Relaxed crystal structures

LiCo2Se2 (P-3m1), relaxed in r2SCAN:
{"group": "P-3m1", "cell": {"a": 3.935, "c": 6.569}, "sites": [["Li", "1a", 0, 0, 0], ["Co", "2d", "1/3", "2/3", 0.6166], ["Se", "2d", "1/3", "2/3", 0.2473]]}

LiCo2Se2 (P4mm), relaxed in r2SCAN:
{"group": "P4mm", "cell": {"a": 3.713, "c": 6.515}, "sites": [["Li", "1b", 0.5, 0.5, 0.341], ["Co", "2c", 0.5, 0, -0.0293], ["Se", "1a", 0, 0, 0.222], ["Se", "1b", 0.5, 0.5, 0.7331]]}

NaCo2Te2 (I4/mmm), relaxed in r2SCAN:
{"group": "I4/mmm", "cell": {"a": 3.913, "c": 15.034}, "sites": [["Na", "2a", 0, 0, 0], ["Co", "4d", 0, 0.5, 0.25], ["Te", "4e", 0, 0, 0.363]]}

LiCo2Se2 (Cmcm), relaxed in r2SCAN:
{"group": "Cmcm", "cell": {"a": 4.116, "b": 7.303, "c": 11.927}, "sites": [["Li", "4c", 0, 0.0294, 0.25], ["Co", "8f", 0, 0.3248, 0.0509], ["Se", "4a", 0, 0, 0], ["Se", "4c", 0, 0.3583, 0.25]]}

NaCo2S2 (I4/mmm), relaxed in r2SCAN:
{"group": "I4/mmm", "cell": {"a": 3.601, "c": 13.007}, "sites": [["Na", "2a", 0, 0, 0], ["Co", "4d", 0, 0.5, 0.25], ["S", "4e", 0, 0, 0.3633]]}

LiCo2S2 (P4mm), relaxed in r2SCAN:
{"group": "P4mm", "cell": {"a": 3.595, "c": 6.231}, "sites": [["Li", "1b", 0.5, 0.5, 0.358], ["Co", "2c", 0.5, 0, -0.0272], ["S", "1a", 0, 0, 0.2167], ["S", "1b", 0.5, 0.5, 0.7428]]}
